Relaxed crystal structures

Rb2YF5 (Pnma), relaxed in r2SCAN:
{"group": "Pnma", "cell": {"a": 11.264, "b": 7.388, "c": 6.845}, "sites": [["Rb", "8d", 0.6702, 0.4969, 0.5402], ["Y", "4c", 0.5025, 0.25, 0.06], ["F", "4c", 0.9847, 0.75, 0.8784], ["F", "4c", 0.8157, 0.25, 0.3501], ["F", "4c", 0.6632, 0.25, 0.8813], ["F", "8d", 0.5692, 0.5354, 0.1454]]}

Y7O6F9 (Aem2), relaxed in r2SCAN:
{"group": "Aem2", "cell": {"a": 5.421, "b": 38.734, "c": 5.572}, "sites": [["Y", "8d", 0.2238, 0.0414, 0.25], ["Y", "8d", 0.202, 0.1108, 0.7975], ["Y", "8d", 0.2018, 0.1805, 0.2484], ["Y", "4c", 0.2007, 0.25, 0.7965], ["F", "4a", 0, 0, -0.0306], ["O", "8d", -0.0376, 0.0707, 0.0354], ["O", "8d", -0.0388, 0.1434, 0.0186], ["O", "8d", -0.0385, 0.2146, 0.0237], ["F", "4b", 0.5, 0, 0.1351], ["F", "8d", 0.5607, 0.0617, 0.4213], ["F", "8d", 0.4188, 0.1224, 0.1543], ["F", "8d", 0.5886, 0.1859, 0.3869], ["F", "4c", 0.4094, 0.25, 0.1603]]}

Y7O6F9 (P2/c), no spin, relaxed in r2SCAN:
{"group": "P2/c", "cell": {"a": 19.519, "b": 5.435, "c": 5.53, "beta": 98.62}, "sites": [["Y", "4g", 0.0779, 0.2231, 0.0042], ["Y", "4g", 0.2168, 0.2005, 0.626], ["Y", "4g", 0.3591, 0.2081, 0.1631], ["Y", "2f", 0.5, 0.21, 0.75], ["F", "2e", 0, -0.0455, 0.75], ["O", "4g", 0.1397, -0.0341, 0.8075], ["O", "4g", 0.285, -0.0234, 0.9025], ["O", "4g", 0.4286, -0.0073, 0.9448], ["F", "4g", 0.0526, 0.6141, 0.117], ["F", "4g", 0.1728, 0.4376, 0.9465], ["F", "4g", 0.3023, 0.5403, 0.3012], ["F", "4g", 0.4338, 0.4883, 0.0288]]}

Y7O6F9 (P2/c), relaxed in r2SCAN:
{"group": "P2/c", "cell": {"a": 19.518, "b": 5.435, "c": 5.534, "beta": 98.59}, "sites": [["Y", "4g", 0.0779, 0.223, 0.004], ["Y", "4g", 0.2168, 0.2005, 0.6258], ["Y", "4g", 0.359, 0.2076, 0.1619], ["Y", "2f", 0.5, 0.2099, 0.75], ["F", "2e", 0, -0.0455, 0.75], ["O", "4g", 0.1395, -0.0345, 0.8074], ["O", "4g", 0.2848, -0.0234, 0.902], ["O", "4g", 0.4285, -0.0084, 0.9436], ["F", "4g", 0.0527, 0.6137, 0.1173], ["F", "4g", 0.1731, 0.4367, 0.947], ["F", "4g", 0.3026, 0.5408, 0.2993], ["F", "4g", 0.4341, 0.4866, 0.0338]]}

Y7O6F9 (Pc), relaxed in r2SCAN:
{"group": "Pc", "cell": {"a": 19.548, "b": 5.436, "c": 5.531, "beta": 98.69}, "sites": [["Y", "2a", 0.0779, 0.2239, 0.004], ["Y", "2a", 0.9164, 0.2319, 0.4875], ["Y", "2a", 0.2118, 0.2033, 0.6313], ["Y", "2a", 0.7772, 0.2047, 0.9214], ["Y", "2a", 0.3523, 0.2014, 0.1577], ["Y", "2a", 0.6352, 0.2032, 0.3107], ["Y", "2a", 0.4937, 0.2016, 0.7776], ["F", "2a", -0.005, -0.0434, 0.7335], ["O", "2a", 0.1373, -0.0427, 0.8162], ["O", "2a", 0.8547, 0.0111, 0.7193], ["O", "2a", 0.2803, -0.0357, 0.8971], ["O", "2a", 0.7092, 0.0255, 0.6076], ["O", "2a", 0.4229, -0.0319, 0.962], ["O", "2a", 0.5656, 0.0301, 0.552], ["F", "2a", 0.0796, 0.6135, 0.1289], ["F", "2a", 0.9691, 0.5906, 0.3697], ["F", "2a", 0.1896, 0.4048, 0.9884], ["F", "2a", 0.8524, 0.5186, 0.6424], ["F", "2a", 0.3168, 0.5695, 0.293], ["F", "2a", 0.7254, 0.4567, 0.2299], ["F", "2a", 0.4533, 0.44, 0.094], ["F", "2a", 0.5908, 0.5536, 0.4545]]}

Y5Bi2O6F9 (Pc), relaxed in r2SCAN:
{"group": "Pc", "cell": {"a": 19.755, "b": 5.543, "c": 5.547, "beta": 98.24}, "sites": [["Y", "2a", 0.0779, 0.2293, 0.004], ["Y", "2a", 0.9197, 0.2398, 0.4891], ["Bi", "2a", 0.2128, 0.1981, 0.6158], ["Bi", "2a", 0.7784, 0.2048, 0.898], ["Y", "2a", 0.3573, 0.2062, 0.1561], ["Y", "2a", 0.6341, 0.218, 0.3165], ["Y", "2a", 0.4955, 0.2024, 0.7745], ["F", "2a", -0.004, -0.046, 0.7416], ["O", "2a", 0.1367, -0.0339, 0.8099], ["O", "2a", 0.8569, 0.0034, 0.7087], ["O", "2a", 0.2832, -0.025, 0.8868], ["O", "2a", 0.7113, 0.0115, 0.5984], ["O", "2a", 0.4257, -0.0306, 0.9594], ["O", "2a", 0.5687, 0.0199, 0.5584], ["F", "2a", 0.0741, 0.6136, 0.1265], ["F", "2a", 0.9703, 0.602, 0.3792], ["F", "2a", 0.1859, 0.3677, 0.0225], ["F", "2a", 0.8594, 0.5147, 0.6745], ["F", "2a", 0.3265, 0.5551, 0.3167], ["F", "2a", 0.7027, 0.4935, 0.1511], ["F", "2a", 0.454, 0.4389, 0.1004], ["F", "2a", 0.5785, 0.5362, 0.4548]]}

Y4Bi3O6F9 (Pc), relaxed in r2SCAN:
{"group": "Pc", "cell": {"a": 19.845, "b": 5.596, "c": 5.573, "beta": 98.61}, "sites": [["Y", "2a", 0.0779, 0.2301, 0.004], ["Y", "2a", 0.9202, 0.238, 0.4855], ["Bi", "2a", 0.211, 0.198, 0.6191], ["Bi", "2a", 0.7804, 0.2087, 0.8985], ["Y", "2a", 0.3537, 0.2066, 0.1621], ["Bi", "2a", 0.6336, 0.2137, 0.3288], ["Y", "2a", 0.4906, 0.208, 0.7802], ["F", "2a", -0.0032, -0.0445, 0.7402], ["O", "2a", 0.1361, -0.0324, 0.8103], ["O", "2a", 0.8587, 0.0039, 0.703], ["O", "2a", 0.2813, -0.0229, 0.892], ["O", "2a", 0.7118, 0.0017, 0.6045], ["O", "2a", 0.4233, -0.0276, 0.9649], ["O", "2a", 0.5664, 0.0266, 0.5671], ["F", "2a", 0.0761, 0.6101, 0.1306], ["F", "2a", 0.9718, 0.6002, 0.3765], ["F", "2a", 0.1861, 0.3655, 0.026], ["F", "2a", 0.8613, 0.5152, 0.6704], ["F", "2a", 0.3228, 0.552, 0.325], ["F", "2a", 0.7144, 0.5017, 0.1231], ["F", "2a", 0.4472, 0.4427, 0.105], ["F", "2a", 0.569, 0.5383, 0.4706]]}

Y4Bi3O6F9 (Pc), no spin, relaxed in r2SCAN:
{"group": "Pc", "cell": {"a": 19.738, "b": 5.621, "c": 5.57, "beta": 98.52}, "sites": [["Y", "2a", 0.0779, 0.2295, 0.004], ["Y", "2a", 0.9185, 0.2396, 0.4861], ["Bi", "2a", 0.2106, 0.2014, 0.6158], ["Bi", "2a", 0.7782, 0.2013, 0.9015], ["Bi", "2a", 0.3561, 0.2035, 0.1486], ["Y", "2a", 0.6336, 0.2081, 0.2871], ["Y", "2a", 0.4972, 0.2065, 0.7644], ["F", "2a", -0.0035, -0.0419, 0.7371], ["O", "2a", 0.1361, -0.0314, 0.81], ["O", "2a", 0.8579, 0.0052, 0.7101], ["O", "2a", 0.2795, -0.0222, 0.8865], ["O", "2a", 0.7094, 0.0312, 0.5843], ["O", "2a", 0.4252, -0.023, 0.9586], ["O", "2a", 0.5664, 0.0307, 0.5319], ["F", "2a", 0.0793, 0.6056, 0.1353], ["F", "2a", 0.9729, 0.5954, 0.375], ["F", "2a", 0.1892, 0.3597, 0.0306], ["F", "2a", 0.8609, 0.5158, 0.6678], ["F", "2a", 0.3403, 0.6367, 0.2301], ["F", "2a", 0.7202, 0.442, 0.217], ["F", "2a", 0.4718, 0.4355, 0.0877], ["F", "2a", 0.5952, 0.5634, 0.4233]]}

Y5Bi2O6F9 (C2), relaxed in r2SCAN:
{"group": "C2", "cell": {"a": 38.756, "b": 5.582, "c": 5.509, "beta": 90.9}, "sites": [["Bi", "4c", 0.0354, 0, 0.2107], ["Y", "4c", 0.0358, 0.5, 0.7756], ["Bi", "4c", 0.108, 0.0019, 0.8182], ["Y", "4c", 0.1061, 0.4972, 0.2379], ["Y", "4c", 0.1757, 0.488, 0.7892], ["Y", "4c", 0.1801, 0.9464, 0.2276], ["Y", "4c", 0.249, 0.0296, 0.776], ["O", "2a", 0, 0.2492, 0], ["O", "2a", 0, 0.7461, 0], ["O", "4c", 0.0716, 0.2569, 0.0105], ["O", "4c", 0.0713, 0.7541, 0.0105], ["O", "4c", 0.1428, 0.721, 0.0088], ["O", "4c", 0.1453, 0.2228, 0.0456], ["O", "4c", 0.2154, 0.7492, 0.9599], ["F", "2b", 0, 0.2843, 0.5], ["F", "2b", 0, 0.7234, 0.5], ["F", "4c", 0.0693, 0.2684, 0.5104], ["F", "4c", 0.0723, 0.7124, 0.512], ["F", "4c", 0.1359, 0.3304, 0.5442], ["F", "4c", 0.1432, 0.7858, 0.4926], ["F", "4c", 0.1986, 0.5774, 0.4111], ["F", "4c", 0.1963, 0.1235, 0.6021], ["F", "4c", 0.2146, 0.2519, 0.0443], ["F", "4c", 0.2544, 0.4066, 0.6165]]}

Y5Bi2O6F9 (Cm), relaxed in r2SCAN:
{"group": "Cm", "cell": {"a": 5.565, "b": 38.777, "c": 5.548, "beta": 90.04}, "sites": [["Bi", "4b", 0, 0.2149, 0.2107], ["Y", "4b", 0.4969, 0.2141, 0.778], ["Bi", "4b", -0.0024, 0.1425, 0.8086], ["Y", "4b", 0.4982, 0.1441, 0.2305], ["Y", "4b", 0.4659, 0.0722, 0.793], ["Y", "4b", 0.9455, 0.0723, 0.2173], ["Y", "2a", -0.0063, 0, 0.7761], ["Y", "2a", 0.5414, 0, 0.2282], ["O", "4b", 0.2444, 0.25, 0.0039], ["O", "4b", 0.2553, 0.1785, 0.0057], ["O", "4b", 0.7542, 0.1785, 0.0059], ["O", "4b", 0.7145, 0.107, -0.0191], ["O", "4b", 0.2209, 0.1048, 0.0389], ["O", "4b", 0.7396, 0.0355, 0.9708], ["F", "4b", 0.2529, 0.2502, 0.5407], ["F", "4b", 0.2648, 0.1802, 0.5036], ["F", "4b", 0.7082, 0.1797, 0.5077], ["F", "4b", 0.3486, 0.1128, 0.5378], ["F", "4b", 0.81, 0.1142, 0.4406], ["F", "4b", 0.6, 0.0524, 0.4246], ["F", "4b", 0.0937, 0.055, 0.602], ["F", "4b", 0.2395, 0.0335, 0.0514], ["F", "2a", 0.3801, 0, 0.6239], ["F", "2a", 0.9087, 0, 0.3871]]}

Y5Bi2O6F9 (Aem2), relaxed in r2SCAN:
{"group": "Aem2", "cell": {"a": 5.482, "b": 39.88, "c": 5.478}, "sites": [["Y", "4c", 0.2258, 0.25, 0], ["Y", "8d", 0.2457, 0.1075, 0.0458], ["Y", "8d", 0.2506, 0.0286, 0.5496], ["Bi", "8d", 0.2582, 0.1676, 0.5585], ["O", "4a", 0, 0, 0.3029], ["O", "4b", 0.5, 0, 0.2963], ["O", "8d", 0.0018, 0.1363, 0.799], ["O", "8d", 0.4976, 0.1355, 0.2896], ["F", "4c", 0.3981, 0.25, 0.6371], ["F", "8d", 0.0053, 0.0682, 0.2829], ["F", "8d", 0.0463, 0.2181, 0.2864], ["F", "8d", 0.3585, 0.1953, 0.9632], ["F", "8d", 0.4944, 0.0678, 0.8174]]}

Y5Bi2O6F9 (Cmc21), relaxed in r2SCAN:
{"group": "Cmc2_1", "cell": {"a": 39.956, "b": 5.543, "c": 5.605}, "sites": [["Y", "4a", 0, 0.223, 0.84], ["Y", "8b", 0.1389, 0.2293, 0.8851], ["Y", "8b", 0.2231, 0.2732, 0.5575], ["Bi", "8b", 0.0811, 0.2624, 0.4083], ["O", "8b", 0.2452, 1.0005, 0.805], ["O", "8b", 0.1088, -0.0093, 0.648], ["O", "8b", 0.1157, 0.5083, 0.1226], ["F", "4a", 0, 0.4103, 0.4919], ["F", "8b", 0.0315, 0.0427, 0.1226], ["F", "8b", 0.0546, 0.3541, 0.8052], ["F", "8b", 0.1742, 0.0595, 0.5715], ["F", "8b", 0.1877, 0.4446, 0.8627]]}
